Relaxed structures: Fm-3m Pt(111) on P4/nmm BaHI(001)

10 cells of Pt(111) on 3 of BaHI(001), with [1-21] along [100]; the film is strained by +1.7% and −2.2% in the plane and +0.5% along its normal. The learned potential PET-MAD placed the film on the substrate, for up to three pairs of terminations. DFT then relaxed up to 6 Å on each side of the interface, with the rest of the substrate held and the rest of the film rigid, and the same atoms of each slab alone.

The interface (Ba18H18I18Pt60), relaxed in r2SCAN+rVV10:
114
Lattice="4.7147 0 0 0 14.144 0 0 0 48" pbc="T T F"
I 2.357 0 6.817
I 2.357 4.715 6.817
I 2.357 9.429 6.817
Ba 0 2.358 8.228
Ba 0 7.073 8.228
Ba 0 11.787 8.228
H 0 -0.001 9.527
H 2.351 2.355 9.528
H 0 4.714 9.527
H 2.351 7.069 9.528
H 0 9.429 9.527
H 2.351 11.784 9.528
Ba 2.353 0.002 10.852
Ba 2.353 4.716 10.852
Ba 2.353 9.431 10.852
I 0 2.357 12.121
I 0 7.072 12.121
I 0 11.787 12.121
I 2.357 0 14.563
I 2.357 4.715 14.563
I 2.357 9.429 14.563
Ba 0 2.357 15.86
Ba 0 7.072 15.86
Ba 0 11.787 15.86
H 0 0 17.192
H 2.357 2.357 17.192
H 0 4.715 17.192
H 2.357 7.072 17.192
H 0 9.429 17.192
H 2.357 11.787 17.192
Ba 2.357 0 18.524
Ba 2.357 4.715 18.524
Ba 2.357 9.429 18.524
I 0 2.357 19.821
I 0 7.072 19.821
I 0 11.787 19.821
I 2.357 0 22.263
I 2.357 4.715 22.263
I 2.357 9.429 22.263
Ba 4.701 2.366 23.519
Ba 4.7 11.778 23.519
Ba 4.696 7.071 23.556
H 4.699 0.004 24.832
H 2.329 2.372 24.894
H 4.692 4.672 24.944
H 2.321 7.071 24.906
H 4.692 9.465 24.941
H 2.328 11.773 24.889
Ba 2.329 0.001 26.202
Ba 2.322 4.69 26.376
Ba 2.322 9.454 26.375
I 4.663 7.07 27.231
I 4.676 2.277 27.3
I 4.675 11.866 27.279
Pt 4.439 1.374 29.796
Pt 2.086 5.598 29.835
Pt 4.449 7.027 29.848
Pt 2.087 8.454 29.843
Pt 4.441 12.665 29.801
Pt 2.078 14.095 29.798
Pt 2.093 2.818 29.897
Pt 4.441 4.242 29.883
Pt 4.442 9.812 29.89
Pt 2.093 11.228 29.892
Pt 1.342 1.359 32.126
Pt 1.319 7.024 32.144
Pt 1.342 12.691 32.126
Pt 3.71 14.099 32.053
Pt 3.7 2.778 32.168
Pt 1.334 4.199 32.179
Pt 3.681 5.617 32.159
Pt 3.68 8.431 32.165
Pt 1.334 9.851 32.182
Pt 3.699 11.273 32.17
Pt 2.929 1.349 34.387
Pt 0.578 2.765 34.408
Pt 2.935 4.186 34.419
Pt 0.566 5.607 34.411
Pt 2.917 7.023 34.395
Pt 0.568 8.441 34.413
Pt 2.936 9.864 34.42
Pt 0.579 11.285 34.409
Pt 2.929 12.703 34.385
Pt 0.56 14.097 34.379
Pt 4.519 1.367 36.653
Pt 2.162 2.782 36.653
Pt 4.519 4.196 36.653
Pt 2.162 5.611 36.653
Pt 4.519 7.025 36.653
Pt 2.162 8.439 36.653
Pt 4.519 9.854 36.653
Pt 2.162 11.268 36.653
Pt 4.519 12.682 36.653
Pt 2.162 14.097 36.653
Pt 1.389 1.367 38.911
Pt 3.746 2.781 38.911
Pt 1.389 4.196 38.911
Pt 3.746 5.61 38.911
Pt 1.389 7.025 38.911
Pt 3.746 8.439 38.911
Pt 1.389 9.854 38.911
Pt 3.746 11.268 38.911
Pt 1.389 12.682 38.911
Pt 3.746 14.097 38.911
Pt 2.968 1.37 41.209
Pt 0.611 2.784 41.209
Pt 2.968 4.199 41.209
Pt 0.611 5.613 41.209
Pt 2.968 7.028 41.209
Pt 0.611 8.442 41.209
Pt 2.968 9.856 41.209
Pt 0.611 11.271 41.209
Pt 2.968 12.685 41.209
Pt 0.611 14.1 41.209

The strained slab of Fm-3m Pt(111) alone (Pt60), relaxed in r2SCAN+rVV10:
60
Lattice="4.7147 0 0 0 14.144 0 0 0 25.6" pbc="T T F"
Pt 4.405 1.367 7.15
Pt 2.048 5.61 7.15
Pt 4.405 7.024 7.15
Pt 2.048 8.44 7.15
Pt 4.406 9.854 7.15
Pt 2.048 11.269 7.149
Pt 4.405 12.683 7.149
Pt 2.048 14.097 7.149
Pt 2.048 2.78 7.15
Pt 4.405 4.196 7.15
Pt 1.31 1.365 9.43
Pt 3.668 2.779 9.43
Pt 1.31 4.194 9.429
Pt 3.668 5.608 9.43
Pt 1.31 7.023 9.429
Pt 3.668 8.437 9.429
Pt 1.311 9.852 9.429
Pt 3.668 11.266 9.429
Pt 1.31 12.68 9.429
Pt 3.667 14.094 9.429
Pt 2.929 1.363 11.68
Pt 0.572 2.778 11.68
Pt 2.929 4.192 11.68
Pt 0.572 5.607 11.68
Pt 2.929 7.021 11.68
Pt 0.572 8.435 11.68
Pt 2.929 9.849 11.68
Pt 0.572 11.264 11.68
Pt 2.929 12.678 11.68
Pt 0.572 14.093 11.68
Pt 4.531 1.362 13.929
Pt 2.174 2.776 13.929
Pt 4.531 4.191 13.929
Pt 2.174 5.605 13.929
Pt 4.531 7.02 13.929
Pt 2.174 8.434 13.929
Pt 4.531 9.848 13.929
Pt 2.174 11.263 13.929
Pt 4.531 12.677 13.929
Pt 2.174 14.092 13.929
Pt 1.401 1.362 16.187
Pt 3.758 2.776 16.187
Pt 1.401 4.191 16.187
Pt 3.758 5.605 16.187
Pt 1.401 7.019 16.187
Pt 3.758 8.434 16.187
Pt 1.401 9.848 16.187
Pt 3.758 11.263 16.187
Pt 1.401 12.677 16.187
Pt 3.758 14.091 16.187
Pt 2.98 1.365 18.485
Pt 0.623 2.779 18.485
Pt 2.98 4.194 18.485
Pt 0.623 5.608 18.485
Pt 2.98 7.022 18.485
Pt 0.623 8.437 18.485
Pt 2.98 9.851 18.485
Pt 0.623 11.266 18.485
Pt 2.98 12.68 18.485
Pt 0.623 14.094 18.485
